Relaxed structures from a DFT study of Co(acac)2 adsorbed on Co/Si-terminated CoSi2(110)

They can include metastable forms and reference structures, such as a clean host or a free molecule. Learned potentials proposed many of the starting structures, and made any amorphous part.

A slab (C10Co41H14O4Si80), relaxed in rev-vdW-DF2 with the first 72 atoms held:
149
Lattice="13.1029 0 0 -4.3676 12.3535 0 0 0 25" pbc="T T F"
Co 0 0 6
Co 6.551 0 6
Si 2.184 0.772 6
Si 8.735 0.772 6
Si 0 2.316 6
Si 6.551 2.316 6
Co 2.184 3.088 6
Co 8.735 3.088 6
Si 4.368 3.861 6
Si 10.919 3.861 6
Si 2.184 5.405 6
Si 8.735 5.405 6
Co -2.184 6.177 6
Co 4.368 6.177 6
Si 0 6.949 6
Si 6.551 6.949 6
Si -2.184 8.493 6
Si 4.368 8.493 6
Co 0 9.265 6
Co 6.552 9.265 6
Si 2.184 10.037 6
Si 8.735 10.037 6
Si 0 11.581 6
Si 6.551 11.581 6
Co 3.276 0 7.891
Co 9.827 0 7.891
Si 5.46 0.772 7.891
Si 12.011 0.772 7.891
Si 3.276 2.316 7.891
Si 9.827 2.316 7.891
Co -1.092 3.088 7.891
Co 5.459 3.088 7.891
Si 1.092 3.861 7.891
Si 7.643 3.861 7.891
Si -1.092 5.405 7.891
Si 5.46 5.405 7.891
Co 1.092 6.177 7.891
Co 7.643 6.177 7.891
Si 3.276 6.949 7.891
Si 9.827 6.949 7.891
Si 1.092 8.493 7.891
Si 7.643 8.493 7.891
Co -3.276 9.265 7.891
Co 3.276 9.265 7.891
Si -1.092 10.037 7.891
Si 5.46 10.037 7.891
Si -3.276 11.581 7.891
Si 3.276 11.581 7.891
Co 0 0 9.783
Co 6.551 0 9.783
Si 2.184 0.772 9.783
Si 8.735 0.772 9.783
Si 0 2.316 9.783
Si 6.551 2.316 9.783
Co 2.184 3.088 9.783
Co 8.735 3.088 9.783
Si 4.368 3.861 9.783
Si 10.919 3.861 9.783
Si 2.184 5.405 9.783
Si 8.735 5.405 9.783
Co -2.184 6.177 9.783
Co 4.368 6.177 9.783
Si 0 6.949 9.783
Si 6.551 6.949 9.783
Si -2.184 8.493 9.783
Si 4.368 8.493 9.783
Co 0 9.265 9.783
Co 6.552 9.265 9.783
Si 2.184 10.037 9.783
Si 8.735 10.037 9.783
Si 0 11.581 9.783
Si 6.551 11.581 9.783
Co 5.447 3.071 11.623
Si 5.492 5.385 11.632
Co 7.652 6.183 11.606
Co -3.261 9.264 11.616
Co 3.287 9.284 11.638
Co -1.089 12.343 11.63
Co 5.444 12.345 11.621
Si 11.992 0.746 11.674
Si 5.467 0.752 11.716
Si 3.264 2.312 11.723
Si 9.804 2.297 11.683
Si 7.627 3.855 11.663
Si -1.137 5.443 11.734
Co 1.094 6.159 11.741
Si 3.311 6.979 11.669
Si 9.828 6.951 11.685
Si 1.104 8.498 11.686
Si 7.645 8.509 11.7
Si -1.072 10.019 11.694
Si 5.488 10.035 11.711
Si -3.273 11.573 11.666
Si 3.255 11.596 11.715
Co -1.082 3.102 11.77
Si 1.143 3.831 11.797
Si 8.75 0.746 13.549
Si 0.057 2.217 13.51
Co 8.652 3.059 13.519
Si 10.76 3.946 13.47
Si 2.424 5.41 13.451
Co 4.539 6.208 13.467
Si 4.409 8.508 13.513
Si 2.198 10.003 13.548
Si -0.022 11.57 13.548
Co 8.728 12.28 13.513
Si 2.19 0.688 13.552
Si 6.479 2.301 13.554
Si 4.461 3.885 13.574
Si 8.592 5.367 13.552
Co 10.747 6.258 13.618
Si -0.11 6.896 13.558
Si 6.672 6.989 13.573
Si -2.193 8.558 13.554
Co 0.014 9.236 13.558
Co 6.602 9.302 13.594
Si 8.807 9.976 13.555
Si 6.511 11.632 13.552
Co 2.169 12.336 13.598
Co 2.288 3.001 13.72
O 0.189 5.764 14.923
O -0.166 2.98 15.111
C 1.594 5.531 15.201
Co -1.282 4.533 15.441
C 1.186 2.949 15.565
C 1.948 4.119 15.557
O 10.922 6.084 15.887
H 1.906 7.566 15.862
H 8.898 7.938 15.954
H 2.866 4.058 16.149
H 1.054 0.89 16.208
C 2.085 6.542 16.222
O 10.738 3.378 16.379
H 3.167 6.426 16.389
C 1.417 1.861 16.577
C 9.836 6.141 16.619
H 8.238 2.129 16.724
H 2.484 1.771 16.82
C 9.33 7.523 16.882
C 9.648 3.7 16.978
C 9.179 5.02 17.113
H 1.555 6.401 17.18
H 10.162 8.182 17.169
H 0.855 2.107 17.496
C 8.862 2.549 17.533
H 8.261 5.179 17.678
H 8.56 7.528 17.662
H 9.54 1.753 17.868
H 8.202 2.86 18.352

A slab (C10Co41H14O4Si80), relaxed in rev-vdW-DF2 with the first 72 atoms held:
149
Lattice="13.1029 0 0 -4.3676 12.3535 0 0 0 25" pbc="T T F"
Co 0 0 6
Co 6.551 0 6
Si 2.184 0.772 6
Si 8.735 0.772 6
Si 0 2.316 6
Si 6.551 2.316 6
Co 2.184 3.088 6
Co 8.735 3.088 6
Si 4.368 3.861 6
Si 10.919 3.861 6
Si 2.184 5.405 6
Si 8.735 5.405 6
Co -2.184 6.177 6
Co 4.368 6.177 6
Si 0 6.949 6
Si 6.551 6.949 6
Si -2.184 8.493 6
Si 4.368 8.493 6
Co 0 9.265 6
Co 6.552 9.265 6
Si 2.184 10.037 6
Si 8.735 10.037 6
Si 0 11.581 6
Si 6.551 11.581 6
Co 3.276 0 7.891
Co 9.827 0 7.891
Si 5.46 0.772 7.891
Si 12.011 0.772 7.891
Si 3.276 2.316 7.891
Si 9.827 2.316 7.891
Co -1.092 3.088 7.891
Co 5.459 3.088 7.891
Si 1.092 3.861 7.891
Si 7.643 3.861 7.891
Si -1.092 5.405 7.891
Si 5.46 5.405 7.891
Co 1.092 6.177 7.891
Co 7.643 6.177 7.891
Si 3.276 6.949 7.891
Si 9.827 6.949 7.891
Si 1.092 8.493 7.891
Si 7.643 8.493 7.891
Co -3.276 9.265 7.891
Co 3.276 9.265 7.891
Si -1.092 10.037 7.891
Si 5.46 10.037 7.891
Si -3.276 11.581 7.891
Si 3.276 11.581 7.891
Co 0 0 9.783
Co 6.551 0 9.783
Si 2.184 0.772 9.783
Si 8.735 0.772 9.783
Si 0 2.316 9.783
Si 6.551 2.316 9.783
Co 2.184 3.088 9.783
Co 8.735 3.088 9.783
Si 4.368 3.861 9.783
Si 10.919 3.861 9.783
Si 2.184 5.405 9.783
Si 8.735 5.405 9.783
Co -2.184 6.177 9.783
Co 4.368 6.177 9.783
Si 0 6.949 9.783
Si 6.551 6.949 9.783
Si -2.184 8.493 9.783
Si 4.368 8.493 9.783
Co 0 9.265 9.783
Co 6.552 9.265 9.783
Si 2.184 10.037 9.783
Si 8.735 10.037 9.783
Si 0 11.581 9.783
Si 6.551 11.581 9.783
Co 11.995 3.126 11.6
Co 1.082 6.159 11.627
Co 3.268 9.244 11.618
Co -3.264 9.297 11.629
Si 5.432 10.05 11.635
Co -1.068 12.323 11.606
Co 9.853 0.018 11.677
Si 5.463 0.705 11.704
Si 12.06 0.826 11.683
Si 3.241 2.26 11.669
Si 9.831 2.347 11.675
Co 5.432 3.097 11.743
Si 1.073 3.845 11.672
Si 7.675 3.847 11.703
Si -1.126 5.434 11.7
Si 3.268 6.93 11.723
Si 9.82 6.978 11.679
Si 1.076 8.474 11.707
Si 7.665 8.533 11.673
Si -1.06 10.014 11.72
Si 3.263 11.547 11.685
Si -3.257 11.62 11.702
Si 5.401 5.435 11.795
Co 7.619 6.17 11.752
Si 6.62 2.184 13.382
Si 8.763 0.679 13.509
Co 2.047 2.938 13.527
Si 4.183 3.845 13.496
Si 6.466 7.155 13.468
Co 6.548 9.429 13.47
Si 2.197 9.937 13.547
Si 8.775 10.135 13.546
Si 6.74 11.663 13.477
Co 0.13 0.189 13.575
Si 2.403 0.662 13.624
Si -0.218 2.463 13.63
Co 8.815 3.003 13.599
Si 10.939 3.909 13.555
Si 2.062 5.317 13.557
Si 8.702 5.298 13.582
Co 10.864 6.211 13.552
Si -0.002 6.907 13.553
Si -2.226 8.524 13.551
Si 4.376 8.574 13.582
Co 0.003 9.221 13.591
Si 0.004 11.564 13.56
Co 2.24 12.262 13.641
Co 4.219 6.211 13.708
O 7.541 5.131 14.957
O 4.979 3.905 15.093
C 6.84 6.384 15.218
Co 6.795 3.262 15.326
C 8.763 1.177 15.465
O 8.518 2.581 15.549
C 7.551 0.25 15.587
C 4.519 5.169 15.559
C 5.387 6.26 15.562
H 3.503 11.589 15.847
H 8.649 7.363 15.891
H 10.795 1.435 16.141
C 6.353 0.673 16.233
H 2.614 4.376 16.206
H 5.03 7.111 16.151
C 7.621 7.186 16.244
O 5.981 1.9 16.282
C 9.904 0.846 16.403
H 7.149 8.166 16.408
H 5.794 12.132 16.354
C 3.414 5.035 16.572
H 1.325 11.021 16.7
H 2.982 6.015 16.813
H 0.075 12.295 16.895
C 1.141 12.057 17.013
H 7.661 6.64 17.203
H 9.606 1.099 17.436
H 3.829 4.586 17.491
H 1.393 12.153 18.083

A slab (C10Co41H14O4Si80), relaxed in rev-vdW-DF2 with the first 72 atoms held:
149
Lattice="13.1029 0 0 -4.3676 12.3535 0 0 0 25" pbc="T T F"
Co 0 0 6
Co 6.551 0 6
Si 2.184 0.772 6
Si 8.735 0.772 6
Si 0 2.316 6
Si 6.551 2.316 6
Co 2.184 3.088 6
Co 8.735 3.088 6
Si 4.368 3.861 6
Si 10.919 3.861 6
Si 2.184 5.405 6
Si 8.735 5.405 6
Co -2.184 6.177 6
Co 4.368 6.177 6
Si 0 6.949 6
Si 6.551 6.949 6
Si -2.184 8.493 6
Si 4.368 8.493 6
Co 0 9.265 6
Co 6.552 9.265 6
Si 2.184 10.037 6
Si 8.735 10.037 6
Si 0 11.581 6
Si 6.551 11.581 6
Co 3.276 0 7.891
Co 9.827 0 7.891
Si 5.46 0.772 7.891
Si 12.011 0.772 7.891
Si 3.276 2.316 7.891
Si 9.827 2.316 7.891
Co -1.092 3.088 7.891
Co 5.459 3.088 7.891
Si 1.092 3.861 7.891
Si 7.643 3.861 7.891
Si -1.092 5.405 7.891
Si 5.46 5.405 7.891
Co 1.092 6.177 7.891
Co 7.643 6.177 7.891
Si 3.276 6.949 7.891
Si 9.827 6.949 7.891
Si 1.092 8.493 7.891
Si 7.643 8.493 7.891
Co -3.276 9.265 7.891
Co 3.276 9.265 7.891
Si -1.092 10.037 7.891
Si 5.46 10.037 7.891
Si -3.276 11.581 7.891
Si 3.276 11.581 7.891
Co 0 0 9.783
Co 6.551 0 9.783
Si 2.184 0.772 9.783
Si 8.735 0.772 9.783
Si 0 2.316 9.783
Si 6.551 2.316 9.783
Co 2.184 3.088 9.783
Co 8.735 3.088 9.783
Si 4.368 3.861 9.783
Si 10.919 3.861 9.783
Si 2.184 5.405 9.783
Si 8.735 5.405 9.783
Co -2.184 6.177 9.783
Co 4.368 6.177 9.783
Si 0 6.949 9.783
Si 6.551 6.949 9.783
Si -2.184 8.493 9.783
Si 4.368 8.493 9.783
Co 0 9.265 9.783
Co 6.552 9.265 9.783
Si 2.184 10.037 9.783
Si 8.735 10.037 9.783
Si 0 11.581 9.783
Si 6.551 11.581 9.783
Co 9.834 0.01 11.607
Co -1.074 3.086 11.614
Co 5.474 3.107 11.641
Co 1.093 6.164 11.63
Co 7.626 6.171 11.618
Co 3.263 9.246 11.622
Si 3.307 11.56 11.63
Si 5.494 0.801 11.67
Si 12.012 0.774 11.685
Si 3.29 2.319 11.685
Si 9.832 2.336 11.7
Si 1.114 3.84 11.695
Si 7.675 3.863 11.711
Si -1.091 5.394 11.667
Si 5.438 5.42 11.716
Si 3.28 6.928 11.715
Si 9.806 6.92 11.674
Si 1.08 8.486 11.723
Si 7.618 8.475 11.683
Si 5.441 10.034 11.662
Si -3.321 11.619 11.733
Co -1.09 12.335 11.742
Co -3.265 9.276 11.768
Si -1.041 10.006 11.797
Co 6.723 0.027 13.465
Si 6.61 2.328 13.511
Si 4.382 3.828 13.546
Si 2.159 5.391 13.549
Co 10.903 6.094 13.515
Si 6.564 6.924 13.549
Si -2.129 8.387 13.507
Co 6.464 9.239 13.517
Si 8.575 10.122 13.466
Si 0.239 11.581 13.451
Co 12.93 0.077 13.618
Si 2.073 0.717 13.56
Si 8.85 0.827 13.572
Si -0.007 2.378 13.556
Co 2.201 3.056 13.557
Co 8.799 3.143 13.594
Si 11.012 3.789 13.563
Si 8.678 5.471 13.559
Co 4.349 6.159 13.598
Si 0.002 6.855 13.552
Si 4.292 8.478 13.555
Si 2.273 10.058 13.575
Si 6.405 11.546 13.55
Co 0.1 9.169 13.72
O -1.998 11.934 14.924
O -2.356 9.15 15.108
C -0.593 11.699 15.201
Co -3.47 10.703 15.439
C -1.004 9.118 15.565
C -0.241 10.287 15.558
H 4.09 1.381 15.862
O 8.733 12.252 15.891
H 11.067 1.745 15.951
C 4.267 0.356 16.222
H -1.139 7.059 16.206
H 0.677 10.225 16.151
H 5.348 0.24 16.39
O 8.547 9.543 16.367
C -0.777 8.029 16.577
C 7.641 12.303 16.613
H 6.009 8.321 16.682
H 0.29 7.938 16.823
C 11.498 1.329 16.88
C 7.45 9.86 16.956
C 6.979 11.179 17.094
H 3.736 0.216 17.18
H 12.327 1.99 17.17
H -1.341 8.274 17.494
C 6.656 8.705 17.492
H 6.055 11.334 17.649
H 10.725 1.331 17.657
H 7.326 7.889 17.789
H 6.016 9.002 18.332

A slab (C10Co41H14O4Si80), relaxed in rev-vdW-DF2 with the first 72 atoms held:
149
Lattice="13.1029 0 0 -4.3676 12.3535 0 0 0 25" pbc="T T F"
Co 0 0 6
Co 6.551 0 6
Si 2.184 0.772 6
Si 8.735 0.772 6
Si 0 2.316 6
Si 6.551 2.316 6
Co 2.184 3.088 6
Co 8.735 3.088 6
Si 4.368 3.861 6
Si 10.919 3.861 6
Si 2.184 5.405 6
Si 8.735 5.405 6
Co -2.184 6.177 6
Co 4.368 6.177 6
Si 0 6.949 6
Si 6.551 6.949 6
Si -2.184 8.493 6
Si 4.368 8.493 6
Co 0 9.265 6
Co 6.552 9.265 6
Si 2.184 10.037 6
Si 8.735 10.037 6
Si 0 11.581 6
Si 6.551 11.581 6
Co 3.276 0 7.891
Co 9.827 0 7.891
Si 5.46 0.772 7.891
Si 12.011 0.772 7.891
Si 3.276 2.316 7.891
Si 9.827 2.316 7.891
Co -1.092 3.088 7.891
Co 5.459 3.088 7.891
Si 1.092 3.861 7.891
Si 7.643 3.861 7.891
Si -1.092 5.405 7.891
Si 5.46 5.405 7.891
Co 1.092 6.177 7.891
Co 7.643 6.177 7.891
Si 3.276 6.949 7.891
Si 9.827 6.949 7.891
Si 1.092 8.493 7.891
Si 7.643 8.493 7.891
Co -3.276 9.265 7.891
Co 3.276 9.265 7.891
Si -1.092 10.037 7.891
Si 5.46 10.037 7.891
Si -3.276 11.581 7.891
Si 3.276 11.581 7.891
Co 0 0 9.783
Co 6.551 0 9.783
Si 2.184 0.772 9.783
Si 8.735 0.772 9.783
Si 0 2.316 9.783
Si 6.551 2.316 9.783
Co 2.184 3.088 9.783
Co 8.735 3.088 9.783
Si 4.368 3.861 9.783
Si 10.919 3.861 9.783
Si 2.184 5.405 9.783
Si 8.735 5.405 9.783
Co -2.184 6.177 9.783
Co 4.368 6.177 9.783
Si 0 6.949 9.783
Si 6.551 6.949 9.783
Si -2.184 8.493 9.783
Si 4.368 8.493 9.783
Co 0 9.265 9.783
Co 6.552 9.265 9.783
Si 2.184 10.037 9.783
Si 8.735 10.037 9.783
Si 0 11.581 9.783
Si 6.551 11.581 9.783
Co 12.007 3.091 11.615
Si 1.067 3.878 11.63
Co 1.088 6.18 11.615
Co 7.65 6.19 11.628
Co 3.278 9.266 11.636
Co 9.817 9.254 11.628
Co 5.459 12.351 11.636
Si 5.486 0.754 11.746
Si 12.009 0.769 11.677
Si 3.237 2.344 11.73
Si 9.838 2.309 11.666
Si 7.669 3.881 11.688
Si -1.105 5.414 11.707
Si 5.469 5.428 11.692
Si 9.844 6.937 11.715
Si 3.278 6.952 11.677
Si 1.102 8.485 11.667
Si 7.626 8.506 11.717
Si -1.103 10.007 11.688
Si 5.472 10.028 11.707
Si -3.294 11.565 11.692
Si 3.29 11.572 11.666
Co 3.278 0.004 11.755
Co 5.457 3.084 11.755
Si 2.102 0.86 13.523
Si 6.712 2.304 13.51
Co 8.86 3.126 13.515
Co 2.028 3.199 13.533
Si 4.258 3.908 13.523
Si 8.714 5.434 13.547
Co 4.361 6.23 13.534
Si -2.219 8.503 13.547
Si 4.352 8.539 13.549
Co 0.006 9.136 13.515
Si 0.065 11.434 13.51
Si 6.502 11.581 13.549
Co 8.682 12.342 13.534
Si 8.772 0.79 13.57
Si -0.071 2.293 13.551
Si 11.025 3.863 13.566
Si 2.182 5.48 13.552
Co -2.175 6.171 13.601
Si 0.034 6.848 13.567
Si 6.575 6.926 13.555
Co 6.551 9.266 13.595
Si 2.179 9.996 13.57
Si 8.765 10.023 13.555
Co 2.244 12.311 13.601
O 2.981 0.861 15.043
O 4.55 3.078 15.042
C 4.154 0.021 15.197
C 5.507 0.737 15.184
C 5.733 2.252 15.197
Co 2.8 2.653 15.739
H 6.159 0.276 15.946
H 6.719 3.81 16.321
H -1.354 10.925 16.32
C 6.49 2.738 16.422
C -0.421 11.498 16.422
H 11.62 1.936 16.5
O 1.215 2.112 16.459
H 7.437 2.189 16.534
O 2.789 4.327 16.461
H 2.089 6.932 16.514
H 0.412 10.788 16.533
C 0.353 2.882 17.04
C 1.779 4.887 17.043
H 5.882 2.586 17.33
C 0.569 4.237 17.309
H -0.479 12.122 17.33
C 12.169 2.207 17.418
C 1.996 6.322 17.428
H -0.226 4.802 17.795
H 12.382 1.27 17.953
H 11.534 2.853 18.035
H 2.942 6.421 17.979
H 1.17 6.712 18.034
